Relaxed structures from a DFT study of these cases:
- the reaction Si(nPr)Cl3 → SiC3H7* + Cl* + Cl* + Cl* (in which further bonds part too; Si(nPr)Cl3 = trichloro(propyl)silane) on bare Mo(110)
- trichloro(propyl)silane adsorbed on bare Mo(110)

They can include metastable forms and reference structures, such as a clean host or a free molecule. Learned potentials proposed many of the starting structures, and made any amorphous part.

A slab (C3Cl3H7Mo64Si), relaxed in r2SCAN+rVV10 with the first 32 atoms held:
78
Lattice="10.8912 0 0 -3.6304 10.2683 0 0 0 27.5" pbc="T T F"
Mo 0.908 1.284 6
Mo 3.63 1.284 6
Mo 6.353 1.284 6
Mo 9.076 1.284 6
Mo 0 3.851 6
Mo 2.723 3.851 6
Mo 5.446 3.851 6
Mo 8.168 3.851 6
Mo -0.908 6.418 6
Mo 1.815 6.418 6
Mo 4.538 6.418 6
Mo 7.261 6.418 6
Mo -1.815 8.985 6
Mo 0.908 8.985 6
Mo 3.63 8.985 6
Mo 6.353 8.985 6
Mo 0 0 8.223
Mo 2.723 0 8.223
Mo 5.446 0 8.223
Mo 8.168 0 8.223
Mo -0.908 2.567 8.223
Mo 1.815 2.567 8.223
Mo 4.538 2.567 8.223
Mo 7.261 2.567 8.223
Mo -1.815 5.134 8.223
Mo 0.908 5.134 8.223
Mo 3.63 5.134 8.223
Mo 6.353 5.134 8.223
Mo -2.723 7.701 8.223
Mo 0 7.701 8.223
Mo 2.723 7.701 8.223
Mo 5.446 7.701 8.223
Mo 3.637 1.278 10.432
Mo 9.053 1.28 10.436
Mo 5.47 3.874 10.406
Mo 1.818 6.44 10.428
Mo 7.266 6.399 10.436
Mo -1.828 8.964 10.435
Mo 6.355 8.974 10.449
Mo 0.912 1.271 10.47
Mo 6.357 1.286 10.476
Mo 0.008 3.838 10.467
Mo 2.704 3.866 10.457
Mo 8.18 3.855 10.453
Mo -0.901 6.408 10.466
Mo 4.54 6.424 10.45
Mo 0.887 8.986 10.466
Mo 3.609 9.003 10.465
Mo 4.531 2.656 12.544
Mo 10.8 0.037 12.602
Mo -0.874 2.561 12.591
Mo 7.224 2.576 12.638
Mo 0.91 5.135 12.632
Mo 3.626 5.143 12.574
Mo 6.357 5.103 12.569
Mo 9.012 5.2 12.598
Mo 0.088 7.64 12.595
Mo -2.691 7.676 12.596
Mo 2.706 7.699 12.581
Mo 5.412 7.701 12.563
Mo 4.594 10.207 12.605
Mo 1.894 2.53 12.695
Mo -0.936 10.21 12.678
Mo 5.368 0.05 12.758
Si 3.67 1.379 14.425
Cl 0.459 3.518 14.547
Cl -2.476 9.29 14.517
Cl 7.116 0.868 14.578
C 3.609 1.484 16.305
H 3.08 3.576 16.375
H 4.799 3.278 16.466
H 2.637 1.099 16.635
H 4.37 0.806 16.709
C 3.829 2.911 16.818
C 3.76 2.992 18.338
H 2.787 2.656 18.702
H 3.916 4.014 18.687
H 4.523 2.359 18.798

A slab (C3Cl3H7Mo64Si), relaxed in r2SCAN+rVV10 with the first 32 atoms held:
78
Lattice="10.8912 0 0 -3.6304 10.2683 0 0 0 27.5" pbc="T T F"
Mo 0.908 1.284 6
Mo 3.63 1.284 6
Mo 6.353 1.284 6
Mo 9.076 1.284 6
Mo 0 3.851 6
Mo 2.723 3.851 6
Mo 5.446 3.851 6
Mo 8.168 3.851 6
Mo -0.908 6.418 6
Mo 1.815 6.418 6
Mo 4.538 6.418 6
Mo 7.261 6.418 6
Mo -1.815 8.985 6
Mo 0.908 8.985 6
Mo 3.63 8.985 6
Mo 6.353 8.985 6
Mo 0 0 8.223
Mo 2.723 0 8.223
Mo 5.446 0 8.223
Mo 8.168 0 8.223
Mo -0.908 2.567 8.223
Mo 1.815 2.567 8.223
Mo 4.538 2.567 8.223
Mo 7.261 2.567 8.223
Mo -1.815 5.134 8.223
Mo 0.908 5.134 8.223
Mo 3.63 5.134 8.223
Mo 6.353 5.134 8.223
Mo -2.723 7.701 8.223
Mo 0 7.701 8.223
Mo 2.723 7.701 8.223
Mo 5.446 7.701 8.223
Mo 9.077 1.282 10.449
Mo 2.722 3.85 10.45
Mo 1.817 6.417 10.45
Mo 6.352 8.984 10.448
Mo 0.915 1.28 10.453
Mo 3.638 1.273 10.465
Mo 6.355 1.282 10.456
Mo 5.442 3.849 10.457
Mo 8.166 3.848 10.46
Mo -0.001 3.852 10.452
Mo -0.906 6.419 10.454
Mo 4.54 6.418 10.451
Mo 7.263 6.42 10.46
Mo -1.816 8.986 10.455
Mo 0.901 8.993 10.462
Mo 3.62 8.989 10.458
Mo 8.188 0.001 12.574
Mo -0.906 2.569 12.592
Mo 1.809 2.585 12.573
Mo 4.539 2.595 12.571
Mo 7.278 2.583 12.576
Mo -1.811 5.132 12.595
Mo 0.906 5.127 12.581
Mo 3.632 5.135 12.586
Mo 6.351 5.141 12.597
Mo -0.009 7.681 12.571
Mo 2.729 7.685 12.577
Mo 5.447 7.7 12.588
Mo 8.155 7.689 12.582
Mo -0.923 10.257 12.645
Mo 7.24 10.266 12.569
Mo 5.467 0.013 12.651
H 0.037 7.498 15.232
Cl 5.69 0.332 15.343
H 2.552 7.648 15.26
Cl 2.386 0.126 15.379
H 1.932 6.155 15.918
C 2.004 7.228 16.119
C 0.584 7.802 16.14
Si 0.47 9.64 16.272
H 0.011 7.394 16.982
H 3.778 6.996 17.326
C 2.8 7.475 17.391
H 2.969 8.54 17.566
Cl 4.072 0.031 18.2
H 2.281 7.073 18.265

A slab (C3Cl3H7Mo64Si), relaxed in r2SCAN+rVV10 with the first 32 atoms held:
78
Lattice="10.8912 0 0 -3.6304 10.2683 0 0 0 27.5" pbc="T T F"
Mo 0.908 1.284 6
Mo 3.63 1.284 6
Mo 6.353 1.284 6
Mo 9.076 1.284 6
Mo 0 3.851 6
Mo 2.723 3.851 6
Mo 5.446 3.851 6
Mo 8.168 3.851 6
Mo -0.908 6.418 6
Mo 1.815 6.418 6
Mo 4.538 6.418 6
Mo 7.261 6.418 6
Mo -1.815 8.985 6
Mo 0.908 8.985 6
Mo 3.63 8.985 6
Mo 6.353 8.985 6
Mo 0 0 8.223
Mo 2.723 0 8.223
Mo 5.446 0 8.223
Mo 8.168 0 8.223
Mo -0.908 2.567 8.223
Mo 1.815 2.567 8.223
Mo 4.538 2.567 8.223
Mo 7.261 2.567 8.223
Mo -1.815 5.134 8.223
Mo 0.908 5.134 8.223
Mo 3.63 5.134 8.223
Mo 6.353 5.134 8.223
Mo -2.723 7.701 8.223
Mo 0 7.701 8.223
Mo 2.723 7.701 8.223
Mo 5.446 7.701 8.223
Mo 0.91 1.271 10.436
Mo 3.612 1.27 10.423
Mo 9.087 1.292 10.436
Mo 2.709 3.824 10.438
Mo 4.548 6.419 10.428
Mo 7.27 6.428 10.44
Mo -1.81 8.983 10.449
Mo 6.369 9.024 10.413
Mo 6.356 1.284 10.47
Mo 0.002 3.845 10.462
Mo 5.434 3.854 10.481
Mo 8.15 3.864 10.466
Mo -0.905 6.417 10.452
Mo 1.818 6.398 10.467
Mo 0.921 8.971 10.467
Mo 3.631 8.99 10.471
Mo 5.527 7.723 12.539
Mo 2.724 0.01 12.58
Mo 5.362 0.031 12.589
Mo 4.589 2.536 12.633
Mo 7.346 2.529 12.597
Mo 1.879 2.553 12.591
Mo 9.968 2.571 12.566
Mo 9.068 5.134 12.579
Mo 0.814 5.184 12.638
Mo -0.001 7.688 12.58
Mo 8.177 7.67 12.592
Mo 7.24 10.26 12.557
Mo 3.541 5.136 12.654
Mo 6.272 5.146 12.746
Mo 2.8 7.686 12.724
Mo 4.557 10.234 12.652
Si 4.648 6.48 14.417
Cl 2.082 4.151 14.535
Cl 6.089 3.275 14.582
Cl 2.977 9.576 14.573
C 4.656 6.367 16.297
H 6.801 6.155 16.437
H 4.397 5.336 16.565
H 6.235 7.796 16.638
H 3.858 7.006 16.693
C 6.011 6.757 16.898
C 6.042 6.578 18.411
H 5.867 5.535 18.683
H 7.007 6.877 18.824
H 5.269 7.18 18.892

A slab (C3Cl3H7Mo64Si), relaxed in r2SCAN+rVV10 with the first 32 atoms held:
78
Lattice="10.8912 0 0 -3.6304 10.2683 0 0 0 27.5" pbc="T T F"
Mo 0.908 1.284 6
Mo 3.63 1.284 6
Mo 6.353 1.284 6
Mo 9.076 1.284 6
Mo 0 3.851 6
Mo 2.723 3.851 6
Mo 5.446 3.851 6
Mo 8.168 3.851 6
Mo -0.908 6.418 6
Mo 1.815 6.418 6
Mo 4.538 6.418 6
Mo 7.261 6.418 6
Mo -1.815 8.985 6
Mo 0.908 8.985 6
Mo 3.63 8.985 6
Mo 6.353 8.985 6
Mo 0 0 8.223
Mo 2.723 0 8.223
Mo 5.446 0 8.223
Mo 8.168 0 8.223
Mo -0.908 2.567 8.223
Mo 1.815 2.567 8.223
Mo 4.538 2.567 8.223
Mo 7.261 2.567 8.223
Mo -1.815 5.134 8.223
Mo 0.908 5.134 8.223
Mo 3.63 5.134 8.223
Mo 6.353 5.134 8.223
Mo -2.723 7.701 8.223
Mo 0 7.701 8.223
Mo 2.723 7.701 8.223
Mo 5.446 7.701 8.223
Mo 6.356 1.282 10.443
Mo 8.168 3.851 10.447
Mo -0.91 6.42 10.447
Mo 0.907 8.985 10.447
Mo 0.91 1.286 10.457
Mo 3.624 1.289 10.459
Mo 9.077 1.284 10.454
Mo 0.007 3.847 10.459
Mo 2.726 3.848 10.459
Mo 5.438 3.854 10.459
Mo 1.821 6.413 10.459
Mo 4.536 6.415 10.457
Mo 7.26 6.416 10.457
Mo -1.814 8.986 10.457
Mo 3.63 8.984 10.454
Mo 6.354 8.984 10.46
Mo 8.166 0.002 12.59
Mo 1.815 2.562 12.647
Mo 4.557 2.553 12.568
Mo 7.268 2.568 12.58
Mo 9.965 2.562 12.575
Mo 3.636 5.136 12.647
Mo 6.37 5.139 12.577
Mo 9.074 5.136 12.591
Mo 0.883 5.151 12.557
Mo -2.72 7.699 12.593
Mo -0.002 7.704 12.59
Mo 2.721 7.72 12.575
Mo 5.453 7.713 12.587
Mo -0.905 10.251 12.577
Mo 1.818 10.261 12.58
Mo 7.253 10.258 12.587
H 4.516 1.524 15.438
Cl 1.579 2.594 15.396
Cl 3.541 5.346 15.396
H 5.542 2.947 15.467
H 6.873 0.897 15.85
C 5.131 2.149 16.1
Si 2.846 3.767 16.551
C 6.272 1.314 16.662
C 4.25 2.763 17.193
H 5.892 0.483 17.261
H 6.928 1.918 17.292
H 3.819 1.982 17.831
H 4.839 3.414 17.85
Cl 1.722 4.567 18.043

A slab (C3Cl3H7Mo64Si), relaxed in r2SCAN+rVV10 with the first 32 atoms held:
78
Lattice="10.8912 0 0 -3.6304 10.2683 0 0 0 27.5" pbc="T T F"
Mo 0.908 1.284 6
Mo 3.63 1.284 6
Mo 6.353 1.284 6
Mo 9.076 1.284 6
Mo 0 3.851 6
Mo 2.723 3.851 6
Mo 5.446 3.851 6
Mo 8.168 3.851 6
Mo -0.908 6.418 6
Mo 1.815 6.418 6
Mo 4.538 6.418 6
Mo 7.261 6.418 6
Mo -1.815 8.985 6
Mo 0.908 8.985 6
Mo 3.63 8.985 6
Mo 6.353 8.985 6
Mo 0 0 8.223
Mo 2.723 0 8.223
Mo 5.446 0 8.223
Mo 8.168 0 8.223
Mo -0.908 2.567 8.223
Mo 1.815 2.567 8.223
Mo 4.538 2.567 8.223
Mo 7.261 2.567 8.223
Mo -1.815 5.134 8.223
Mo 0.908 5.134 8.223
Mo 3.63 5.134 8.223
Mo 6.353 5.134 8.223
Mo -2.723 7.701 8.223
Mo 0 7.701 8.223
Mo 2.723 7.701 8.223
Mo 5.446 7.701 8.223
Mo 3.631 1.283 10.448
Mo 6.355 1.283 10.449
Mo 8.169 3.85 10.449
Mo 7.262 6.418 10.447
Mo -1.818 8.987 10.45
Mo 0.91 1.286 10.46
Mo 9.077 1.284 10.462
Mo 0 3.854 10.456
Mo 2.715 3.859 10.465
Mo 5.441 3.854 10.45
Mo -0.9 6.412 10.455
Mo 1.824 6.409 10.464
Mo 4.537 6.417 10.457
Mo 0.906 8.984 10.45
Mo 3.627 8.984 10.455
Mo 6.351 8.982 10.46
Mo 5.442 0.013 12.579
Mo 8.167 0.007 12.592
Mo 1.808 2.542 12.569
Mo 4.546 2.544 12.57
Mo 7.259 2.561 12.591
Mo 9.97 2.555 12.587
Mo 3.65 5.127 12.636
Mo 6.376 5.135 12.569
Mo 9.059 5.13 12.573
Mo -2.722 7.704 12.592
Mo -0.02 7.719 12.56
Mo 2.727 7.721 12.589
Mo 5.464 7.713 12.576
Mo -0.91 10.264 12.593
Mo 7.261 10.262 12.597
Mo 0.895 5.133 12.658
H 3.124 7.807 14.82
Cl 3.998 4.842 15.358
Cl 0.709 5.101 15.378
H 1.589 8.146 15.651
C 2.595 7.74 15.799
H 5.336 8.174 15.864
Si 2.436 5.938 16.17
H 3.353 9.625 16.435
C 3.415 8.588 16.779
C 4.873 8.161 16.857
H 4.982 7.152 17.263
H 5.444 8.836 17.495
H 2.952 8.556 17.769
Cl 2.387 5.55 18.168

A slab (C3Cl3H7Mo64Si), relaxed in r2SCAN+rVV10 with the first 32 atoms held:
78
Lattice="10.8912 0 0 -3.6304 10.2683 0 0 0 27.5" pbc="T T F"
Mo 0.908 1.284 6
Mo 3.63 1.284 6
Mo 6.353 1.284 6
Mo 9.076 1.284 6
Mo 0 3.851 6
Mo 2.723 3.851 6
Mo 5.446 3.851 6
Mo 8.168 3.851 6
Mo -0.908 6.418 6
Mo 1.815 6.418 6
Mo 4.538 6.418 6
Mo 7.261 6.418 6
Mo -1.815 8.985 6
Mo 0.908 8.985 6
Mo 3.63 8.985 6
Mo 6.353 8.985 6
Mo 0 0 8.223
Mo 2.723 0 8.223
Mo 5.446 0 8.223
Mo 8.168 0 8.223
Mo -0.908 2.567 8.223
Mo 1.815 2.567 8.223
Mo 4.538 2.567 8.223
Mo 7.261 2.567 8.223
Mo -1.815 5.134 8.223
Mo 0.908 5.134 8.223
Mo 3.63 5.134 8.223
Mo 6.353 5.134 8.223
Mo -2.723 7.701 8.223
Mo 0 7.701 8.223
Mo 2.723 7.701 8.223
Mo 5.446 7.701 8.223
Mo 0.883 1.261 10.421
Mo 3.631 1.279 10.449
Mo 8.153 3.839 10.42
Mo -0.011 3.872 10.449
Mo 2.708 3.851 10.439
Mo 4.554 6.437 10.435
Mo 0.909 9.002 10.42
Mo 3.616 8.983 10.433
Mo 6.347 1.288 10.459
Mo 9.071 1.284 10.463
Mo 5.437 3.866 10.47
Mo -0.889 6.402 10.463
Mo 1.814 6.416 10.478
Mo 7.268 6.419 10.464
Mo -1.808 8.979 10.459
Mo 6.345 9.007 10.452
Mo 1.785 2.52 12.548
Mo 5.441 0.019 12.581
Mo 7.173 2.62 12.584
Mo 9.928 2.577 12.587
Mo -1.803 5.112 12.624
Mo 6.451 5.096 12.628
Mo 0.011 7.703 12.623
Mo 5.405 7.713 12.588
Mo 2.657 7.769 12.569
Mo 8.118 7.754 12.567
Mo -3.573 10.234 12.609
Mo -0.901 10.264 12.59
Mo 4.505 10.262 12.625
Mo 4.5 2.568 12.659
Mo 1.003 5.089 12.744
Mo 3.656 5.214 12.669
Si 2.664 3.776 14.428
Cl 9.612 0.884 14.522
Cl -0.475 6.107 14.547
Cl 5.205 6.109 14.534
H 5.101 3.521 16.156
H 4.226 2.011 16.276
C 2.958 3.759 16.291
H 2.977 4.795 16.646
C 4.258 3.036 16.661
H 2.098 3.274 16.767
C 4.503 3.016 18.165
H 5.437 2.507 18.407
H 4.559 4.031 18.564
H 3.693 2.498 18.685

A slab (C3Cl3H7Mo64Si), relaxed in r2SCAN+rVV10 with the first 32 atoms held:
78
Lattice="10.8912 0 0 -3.6304 10.2683 0 0 0 27.5" pbc="T T F"
Mo 0.908 1.284 6
Mo 3.63 1.284 6
Mo 6.353 1.284 6
Mo 9.076 1.284 6
Mo 0 3.851 6
Mo 2.723 3.851 6
Mo 5.446 3.851 6
Mo 8.168 3.851 6
Mo -0.908 6.418 6
Mo 1.815 6.418 6
Mo 4.538 6.418 6
Mo 7.261 6.418 6
Mo -1.815 8.985 6
Mo 0.908 8.985 6
Mo 3.63 8.985 6
Mo 6.353 8.985 6
Mo 0 0 8.223
Mo 2.723 0 8.223
Mo 5.446 0 8.223
Mo 8.168 0 8.223
Mo -0.908 2.567 8.223
Mo 1.815 2.567 8.223
Mo 4.538 2.567 8.223
Mo 7.261 2.567 8.223
Mo -1.815 5.134 8.223
Mo 0.908 5.134 8.223
Mo 3.63 5.134 8.223
Mo 6.353 5.134 8.223
Mo -2.723 7.701 8.223
Mo 0 7.701 8.223
Mo 2.723 7.701 8.223
Mo 5.446 7.701 8.223
Mo 6.356 1.281 10.444
Mo 8.166 3.851 10.445
Mo -0.909 6.42 10.446
Mo 0.907 8.986 10.448
Mo 0.91 1.284 10.456
Mo 3.622 1.29 10.458
Mo 9.076 1.284 10.456
Mo 0.007 3.847 10.459
Mo 2.725 3.848 10.459
Mo 5.438 3.857 10.457
Mo 1.823 6.41 10.463
Mo 4.537 6.416 10.457
Mo 7.261 6.417 10.456
Mo -1.815 8.984 10.455
Mo 3.629 8.984 10.455
Mo 6.354 8.984 10.46
Mo 8.168 0.001 12.589
Mo 4.555 2.554 12.562
Mo 7.26 2.566 12.584
Mo 9.959 2.564 12.568
Mo 6.372 5.135 12.576
Mo 9.072 5.134 12.588
Mo 0.882 5.153 12.559
Mo -2.717 7.699 12.592
Mo -0.001 7.707 12.589
Mo 2.723 7.717 12.574
Mo 5.453 7.713 12.585
Mo -0.906 10.256 12.579
Mo 1.819 10.264 12.586
Mo 7.256 10.257 12.587
Mo 1.816 2.556 12.657
Mo 3.638 5.137 12.658
H 5.081 2.343 15.16
Cl 1.481 2.701 15.337
Cl 3.622 5.289 15.388
H 2.347 10.234 15.492
H 3.519 0.469 15.661
C 4.602 2.265 16.152
Si 3.195 3.446 16.247
C 4.217 0.809 16.436
C 1.808 10.17 16.445
H 1.522 9.126 16.59
H 5.353 2.625 16.867
H 6.139 0.182 17.235
H 3.686 0.736 17.391
Cl 2.67 3.82 18.179
